Relaxed structures from a DFT study of the aqueous equilibrium [GaF(H2O)5]²⁺ ⇌ [GaF(OH)(H2O)4]⁺ + H⁺

They can include metastable forms and fragments. Learned potentials proposed many of the starting structures.

A dissolved species (1 F, 1 Ga, 10 H and 5 O atoms, charge +2, singlet), relaxed in B3LYP-D4 in a continuum of water:
17
pbc="F F F"
Ga -0.117 -0.284 -0.249
F -0.331 -1.645 -1.45
O 1.66 0.288 -1.039
O -1.851 -0.664 0.728
O 0.066 1.234 1.075
O 0.816 -1.506 1.059
O -1.094 1.024 -1.428
H 2.44 0.198 -0.463
H 1.696 1.185 -1.417
H -2.663 -0.435 0.241
H -1.959 -1.585 1.026
H 0.964 1.566 1.254
H -0.373 1.12 1.937
H 1.319 -2.244 0.672
H 1.391 -1.091 1.726
H -1.043 0.869 -2.387
H -0.92 1.971 -1.284

A dissolved species (1 F, 1 Ga, 10 H and 5 O atoms, charge +2, singlet), relaxed in B3LYP-D4 in a continuum of water:
17
pbc="F F F"
Ga 0.001 -0.328 0.212
F 0.177 -2.01 0.903
O -1.627 -0.898 -0.84
O -1.237 0.289 1.687
O -0.153 1.515 -0.593
O 1.206 -0.727 -1.376
O 1.531 0.383 1.317
H -1.765 -0.481 -1.709
H -1.724 -1.858 -0.969
H -2.161 0.456 1.431
H -0.946 1.063 2.202
H -0.952 2.026 -0.371
H -0.028 1.593 -1.556
H 2.06 -0.259 -1.39
H 1.41 -1.671 -1.498
H 2.217 -0.263 1.563
H 1.992 1.173 0.985

A dissolved species with 12 outer waters (1 F, 1 Ga, 34 H and 17 O atoms, charge +2, singlet), relaxed in B3LYP-D4 in a continuum of water:
53
pbc="F F F"
Ga 0.448 -0.234 -0.023
F 1.211 -1.474 -1.242
O 2.255 0.658 0.221
O -1.341 -1.051 -0.151
O -0.32 1.096 1.254
O 0.82 -1.458 1.542
O 0.178 1.032 -1.537
H 2.675 0.412 1.082
H 2.175 1.653 0.237
H -2.036 -0.616 -0.738
H -1.38 -2.047 -0.261
H 0.25 1.492 1.964
H -1.226 0.94 1.625
H 0.972 -2.428 1.352
H 1.546 -1.139 2.131
H -0.337 0.72 -2.333
H -0.142 1.948 -1.307
O -2.849 0.899 2.132
H -3.032 1.218 3.031
H -3.283 0.033 2.069
O -0.171 -2.337 -3.378
H 0.462 -2.628 -4.052
H 0.377 -2.088 -2.599
O 2.773 -0.041 2.788
H 2.389 0.811 3.102
H 3.577 -0.203 3.303
O -3.134 0.157 -1.636
H -2.606 0.265 -2.457
H -3.17 1.047 -1.218
O 1.124 -4.022 0.912
H 1.343 -4.682 1.587
H 1.881 -4 0.27
O 1.844 3.309 0.436
H 2.456 3.959 0.06
H 0.967 3.48 0.021
O -3.101 2.508 -0.113
H -3.112 2.028 0.747
H -3.876 3.09 -0.104
O 1.386 2.305 2.947
H 1.069 2.891 3.65
H 1.67 2.885 2.203
O -1.214 0.13 -3.626
H -0.856 -0.796 -3.691
H -1.07 0.547 -4.488
O -1.318 -3.69 -0.339
H -2.023 -4.109 0.178
H -0.48 -3.926 0.125
O 2.949 -3.488 -1.005
H 2.429 -2.662 -1.137
H 3.816 -3.195 -0.686
O -0.645 3.466 -0.814
H -0.764 4.106 -1.533
H -1.556 3.232 -0.502

A dissolved species (1 F, 1 Ga, 9 H and 5 O atoms, charge +1, singlet), relaxed in B3LYP-D4 in a continuum of water:
16
pbc="F F F"
Ga -0.027 -0.101 0.149
F 1.42 -1.196 0.474
O -1.235 -1.558 0.981
O 0.28 0.675 2.059
O 1.309 1.307 -0.622
O -1.531 0.943 -0.135
O -0.181 -1.031 -1.715
H 1.004 1.774 -1.419
H 0.663 -1.291 -2.123
H -2.157 -1.552 0.672
H 1.204 0.68 2.361
H -1.307 1.81 -0.503
H -0.653 -0.503 -2.382
H 2.18 0.935 -0.846
H -0.051 1.581 2.181
H -0.917 -2.471 0.868

A dissolved species (1 F, 1 Ga, 7 H and 4 O atoms, charge +1, singlet), relaxed in B3LYP-D4 in a continuum of water:
13
pbc="F F F"
Ga -0.324 0.363 0.179
F -2.116 0.25 0.394
O 0.843 1.684 0.627
O 0.323 -1.244 -0.789
O -0.623 1.243 -1.649
O -0.086 -0.705 1.93
H 1.197 1.571 1.522
H 0.918 -1.851 -0.312
H 0.696 -1.111 -1.679
H -1.214 0.782 -2.269
H 0.176 1.478 -2.153
H 0.825 -0.942 2.176
H -0.615 -1.518 2.023

A dissolved species (1 F, 1 Ga, 9 H and 5 O atoms, charge +1, singlet), relaxed in B3LYP-D4 in a continuum of water:
16
pbc="F F F"
Ga 0.115 0.011 -0.066
F 1.333 0.798 -1.205
O -0.684 1.909 0.23
O 1.194 -1.75 -0.296
O -1.212 -0.821 0.93
O -1.033 -0.374 -1.757
O 1.377 0.418 1.546
H -0.543 2.545 -0.493
H -1.637 1.917 0.422
H 0.662 -2.56 -0.214
H 1.698 -1.834 -1.124
H -1.019 -0.774 1.877
H -1.992 -0.421 -1.605
H -0.903 0.247 -2.494
H 1.626 -0.367 2.064
H 1.017 1.056 2.185

A dissolved species (1 F, 1 Ga, 9 H and 5 O atoms, charge +1, singlet), relaxed in B3LYP-D4 in a continuum of water:
16
pbc="F F F"
Ga -0.572 -0.17 -0.192
F -1.602 -1.253 -1.28
O -0.206 -1.706 1.159
O 0.974 0.863 0.799
O -0.496 1.345 -1.6
O 1.051 -0.914 -1.245
O -1.949 0.587 0.801
H -0.589 -1.549 2.039
H 0.723 -1.956 1.306
H 0.987 0.725 1.762
H 0.955 1.827 0.669
H 0.371 1.53 -2.002
H -0.844 2.2 -1.292
H 1.902 -0.937 -0.774
H 0.908 -1.806 -1.606
H -1.612 1.214 1.457

A dissolved species with 12 outer waters (1 F, 1 Ga, 33 H and 17 O atoms, charge +1, singlet), relaxed in B3LYP-D4 in a continuum of water:
52
pbc="F F F"
Ga 0.145 -0.653 0.128
F 1.536 -1.972 0.288
O -1.095 -2.036 0.954
O 0.64 0.01 1.971
O 1.529 0.554 -0.745
O -1.297 0.581 -0.039
O -0.235 -1.478 -1.725
H 1.188 1.106 -1.498
H 0.537 -1.984 -2.092
H -1.788 -2.354 0.323
H 1.598 -0.027 2.234
H -0.977 1.479 -0.239
H -0.553 -0.849 -2.429
H 2.01 1.183 -0.133
H 0.363 0.964 2.105
H -1.567 -1.759 1.794
O 4.071 -1.915 1.091
H 4.627 -1.639 0.346
H 3.155 -1.96 0.727
O 2.028 -2.837 -2.215
H 2.075 -2.714 -1.242
H 1.926 -3.792 -2.348
O -3.341 0.055 -1.661
H -3.429 -0.913 -1.576
H -2.612 0.271 -1.011
O -2.693 -2.718 -1.145
H -1.864 -2.549 -1.638
H -2.942 -3.634 -1.343
O -0.169 2.544 2.282
H -0.15 2.884 1.361
H -1.108 2.296 2.414
O -2.627 1.207 2.158
H -3.502 1.557 1.932
H -2.195 0.942 1.289
O 0.48 2.085 -2.692
H -0.209 1.5 -3.095
H 1.029 2.412 -3.42
O 2.893 2.205 0.85
H 2.279 2.84 1.249
H 3.115 1.578 1.578
O -1.353 0.245 -3.466
H -2.208 0.22 -2.954
H -1.559 -0.031 -4.372
O -0.345 3.374 -0.41
H -1.087 3.968 -0.594
H -0.035 3.057 -1.289
O 3.255 0.138 2.62
H 3.55 0.105 3.542
H 3.7 -0.612 2.144
O -2.403 -1.3 3.146
H -2.556 -0.348 2.916
H -1.831 -1.287 3.928
